Relaxed structures from a DFT study of one Zn atom on free-standing monolayer 1H-MoS2 with Nb in place of one Mo

They can include metastable forms and reference structures, such as a clean host or a free molecule. Learned potentials proposed many of the starting structures, and made any amorphous part.

A slab (Mo26NbS54Zn, net moment 1 μB), relaxed in r2SCAN+rVV10:
82
Lattice="14.2758 8.2421 0 -14.2758 8.2421 0 0 0 17" pbc="T T F"
S 3.174 1.831 6.177
S -0.002 1.867 6.173
S -4.762 4.577 6.16
S -1.594 4.58 6.167
S 1.591 4.58 6.167
S 4.759 4.577 6.16
S 7.932 4.579 6.159
S -9.513 7.328 6.167
S -6.345 7.323 6.154
S -3.174 7.326 6.154
S -0.002 7.32 6.159
S 3.171 7.326 6.154
S 6.341 7.323 6.154
S 9.51 7.328 6.167
S 12.656 7.306 6.172
S -7.932 10.073 6.16
S -4.762 10.07 6.154
S -1.587 10.07 6.16
S 1.584 10.07 6.16
S 4.758 10.07 6.154
S 7.928 10.073 6.16
S 11.099 10.074 6.176
S -3.174 12.812 6.167
S -0.002 12.815 6.176
S 3.17 12.812 6.167
S 6.34 12.821 6.159
S 1.617 15.548 6.173
Mo -1.611 2.765 7.737
Mo 1.608 2.765 7.737
Mo 4.765 2.75 7.723
Mo -6.348 5.494 7.714
Mo -3.18 5.503 7.717
Mo -0.002 5.496 7.721
Mo 3.176 5.503 7.717
Mo 6.344 5.494 7.714
Mo 9.513 5.491 7.721
Mo -7.921 8.24 7.717
Mo -4.76 8.24 7.711
Mo -1.589 8.238 7.714
Mo 1.585 8.238 7.714
Mo 4.757 8.24 7.711
Mo 7.918 8.24 7.717
Nb 14.274 8.24 7.734
Mo -11.077 8.251 7.737
Mo 11.073 8.251 7.736
Mo -6.345 10.987 7.714
Mo -3.18 10.978 7.717
Mo -0.002 10.978 7.722
Mo 3.176 10.978 7.717
Mo 6.341 10.987 7.714
Mo 9.507 10.992 7.723
Mo -1.593 13.705 7.736
Mo 1.59 13.705 7.736
Mo 4.76 13.733 7.721
S 3.193 1.842 9.289
S -0.002 1.911 9.325
S -4.767 4.585 9.274
S -1.601 4.603 9.281
S 1.597 4.603 9.281
S 4.763 4.585 9.274
S 7.926 4.575 9.272
S -9.49 7.322 9.281
S -6.339 7.323 9.271
S -3.177 7.331 9.271
S -0.002 7.328 9.272
S 3.174 7.331 9.271
S 6.336 7.323 9.271
S 9.486 7.322 9.281
S 12.618 7.284 9.324
S -7.922 10.073 9.274
S -4.765 10.066 9.271
S -1.592 10.062 9.274
S 1.588 10.062 9.274
S 4.761 10.066 9.271
S 7.918 10.073 9.274
S 11.079 10.084 9.288
S -3.191 12.795 9.28
S -0.002 12.793 9.288
S 3.187 12.795 9.281
S 6.346 12.817 9.272
S 1.655 15.526 9.325
Zn 14.274 8.24 10.846

A slab (Mo26NbS54Zn, net moment 1 μB), relaxed in r2SCAN+rVV10:
82
Lattice="14.2758 8.2421 0 -14.2758 8.2421 0 0 0 17" pbc="T T F"
S -0.002 1.866 6.088
S -7.931 4.579 6.099
S -4.76 4.578 6.097
S -1.591 4.584 6.098
S 1.588 4.584 6.098
S 4.756 4.578 6.097
S 7.928 4.579 6.099
S -12.651 7.307 6.104
S -9.505 7.328 6.103
S -6.339 7.325 6.096
S -3.172 7.328 6.095
S -0.002 7.327 6.098
S 3.168 7.328 6.095
S 6.336 7.325 6.095
S 9.502 7.328 6.103
S 12.648 7.307 6.104
S -11.1 10.072 6.107
S -7.929 10.073 6.098
S -4.759 10.073 6.099
S -1.585 10.072 6.104
S 1.582 10.072 6.104
S 4.756 10.073 6.098
S 7.926 10.073 6.098
S 11.096 10.072 6.108
S -3.179 12.815 6.109
S -0.002 12.817 6.126
S 3.176 12.815 6.109
Nb -0.001 0.007 7.668
Mo -1.598 2.762 7.661
Mo 1.595 2.762 7.661
Mo 4.763 2.75 7.657
Mo -9.51 5.493 7.662
Mo -6.343 5.495 7.654
Mo -3.175 5.5 7.653
Mo -0.002 5.498 7.655
Mo 3.172 5.5 7.653
Mo 6.339 5.495 7.653
Mo 9.507 5.493 7.662
Mo -11.069 8.249 7.668
Mo -7.918 8.241 7.657
Mo -4.756 8.241 7.654
Mo -1.589 8.239 7.657
Mo 1.585 8.239 7.656
Mo 4.753 8.241 7.653
Mo 7.914 8.24 7.657
Mo 11.066 8.249 7.668
Mo -6.345 10.989 7.655
Mo -3.178 10.983 7.662
Mo -0.001 10.971 7.668
Mo 3.175 10.983 7.662
Mo 6.342 10.989 7.655
Mo 9.51 10.992 7.657
Mo -1.605 13.717 7.675
Mo 1.602 13.717 7.675
S -3.185 1.846 9.215
S 3.182 1.846 9.214
S -0.001 1.881 9.241
S -7.924 4.576 9.213
S -4.76 4.582 9.211
S -1.592 4.591 9.214
S 1.589 4.591 9.213
S 4.757 4.582 9.21
S 7.92 4.576 9.213
S -9.487 7.326 9.219
S -6.336 7.323 9.212
S -3.174 7.325 9.212
S -0.002 7.323 9.213
S 3.171 7.325 9.212
S 6.332 7.323 9.212
S 9.484 7.326 9.219
S -7.926 10.074 9.213
S -4.764 10.068 9.214
S -1.595 10.058 9.218
S 1.592 10.058 9.218
S 4.761 10.067 9.213
S 7.923 10.074 9.213
S -3.195 12.805 9.225
S -0.001 12.81 9.227
S 3.192 12.805 9.225
S -12.645 7.307 9.252
S 12.642 7.307 9.252
Zn -0.001 14.716 10.912

A slab (Mo26NbS54Zn, net moment 1 μB), relaxed in r2SCAN+rVV10:
82
Lattice="14.2758 8.2421 0 -14.2758 8.2421 0 0 0 17" pbc="T T F"
S 3.176 1.834 6.082
S 0.004 1.872 6.064
S -4.756 4.571 6.082
S -1.588 4.586 6.08
S 1.59 4.593 6.076
S 4.759 4.584 6.08
S 7.929 4.578 6.09
S -12.653 7.311 6.064
S -9.503 7.324 6.076
S -6.339 7.319 6.076
S -3.172 7.325 6.078
S -0.003 7.332 6.077
S 3.168 7.336 6.076
S 6.338 7.33 6.084
S 9.502 7.324 6.102
S 12.657 7.308 6.087
S -7.927 10.073 6.08
S -4.76 10.067 6.084
S -1.593 10.074 6.085
S 1.579 10.081 6.081
S 4.757 10.076 6.078
S 7.927 10.069 6.086
S 11.104 10.067 6.098
S -3.183 12.811 6.102
S -0.006 12.826 6.097
S 3.177 12.818 6.08
S 6.348 12.817 6.077
Nb 0.021 0.013 7.645
Mo 4.761 2.749 7.635
Mo -1.592 2.765 7.644
Mo 1.598 2.77 7.636
Mo -9.51 5.493 7.634
Mo -6.342 5.49 7.635
Mo -3.172 5.498 7.637
Mo 0.001 5.503 7.635
Mo 3.172 5.507 7.634
Mo 6.339 5.497 7.642
Mo -11.078 8.242 7.636
Mo -7.921 8.237 7.634
Mo -4.759 8.234 7.637
Mo -1.588 8.24 7.638
Mo 1.582 8.248 7.634
Mo 4.75 8.247 7.637
Mo 7.907 8.247 7.648
Mo -6.346 10.985 7.642
Mo -3.18 10.968 7.648
Mo -0.005 10.99 7.644
Mo 3.174 10.989 7.636
Mo 6.341 10.991 7.638
Mo 9.514 10.986 7.644
Mo 1.598 13.725 7.644
Mo 9.502 5.487 7.656
Mo 11.082 8.243 7.66
Mo -1.596 13.719 7.66
S -3.172 1.845 9.204
S 3.178 1.835 9.189
S 0.011 1.887 9.217
S -7.929 4.58 9.193
S -4.758 4.58 9.194
S -1.586 4.595 9.196
S 1.591 4.596 9.193
S 4.751 4.581 9.192
S 7.912 4.569 9.205
S -12.637 7.309 9.217
S -9.5 7.323 9.192
S -6.343 7.317 9.193
S -3.173 7.323 9.195
S 0.001 7.329 9.193
S 3.165 7.334 9.193
S 6.32 7.328 9.199
S 9.492 7.326 9.212
S 12.667 7.314 9.23
S -7.934 10.068 9.192
S -4.77 10.054 9.2
S -1.584 10.06 9.2
S 1.586 10.075 9.194
S 4.754 10.076 9.195
S 7.918 10.084 9.2
S -3.185 12.802 9.213
S 0.012 12.816 9.204
S 3.185 12.815 9.195
Zn 11.13 6.429 10.936
